Relaxed structures: P4/nmm PbClF(001) on Fm-3m PbS(100)

1 cell of PbClF(001) on 1 of PbS(100), with [010] along [011]; the film is strained by +2.8% and +2.8% in the plane and −3.5% along its normal. The learned potential PET-MAD placed the film on the substrate, for up to three pairs of terminations. DFT then relaxed up to 6 Å on each side of the interface, with the rest of the substrate held and the rest of the film rigid, and the same atoms of each slab alone.

The interface (6 Cl, 6 F, 14 Pb and 8 S atoms), relaxed in r2SCAN+rVV10:
34
Lattice="4.2033 0 0 0 4.2033 0 0 0 56" pbc="T T F"
S 0.006 0.008 6.849
Pb 2.106 2.104 6.803
S 2.107 2.099 9.58
Pb 0.003 4.201 9.624
S 0 0 12.733
Pb 2.102 2.102 12.733
Pb 0 0 15.705
S 2.102 2.102 15.705
S 0 0 18.677
Pb 2.102 2.102 18.677
Pb 0 0 21.65
S 2.102 2.102 21.65
S 0.003 0 24.619
Pb 2.103 2.101 24.684
Pb 0.001 0 27.474
S 2.109 2.105 27.659
Cl 0.015 0.004 30.434
Pb 2.116 2.106 31.277
F 2.108 0.005 32.718
F 0.017 2.105 32.717
Pb 0.007 0.003 34.148
Cl 2.111 2.106 35.144
Cl 0.009 0.004 37.241
Pb 2.111 2.104 38.243
F 2.111 0.003 39.667
F 0.009 2.104 39.661
Pb 0.009 0.003 41.086
Cl 2.111 2.106 42.087
Cl 0.009 0.004 44.184
Pb 2.103 2.095 45.21
F 2.113 0.001 46.628
F 0.009 2.109 46.627
Pb 4.167 4.159 48.061
Cl 2.127 2.14 49.08

The strained slab of P4/nmm PbClF(001) alone (6 Cl, 6 F and 6 Pb atoms), relaxed in r2SCAN+rVV10:
18
Lattice="4.2033 0 0 0 4.2033 0 0 0 32" pbc="T T F"
Cl 0.085 0.039 6.609
Pb 1.99 2.052 7.637
F 2.105 0.018 9.065
F 0.029 2.105 9.064
Pb 4.184 4.196 10.482
Cl 2.121 2.106 11.492
Cl 0.019 0.004 13.588
Pb 2.121 2.104 14.59
F 2.121 0.004 16.015
F 0.019 2.105 16.009
Pb 0.019 0.004 17.433
Cl 2.121 2.106 18.434
Cl 0.019 0.004 20.531
Pb 2.113 2.095 21.557
F 2.123 0.001 22.976
F 0.02 2.109 22.974
Pb 4.177 4.16 24.409
Cl 2.137 2.14 25.427
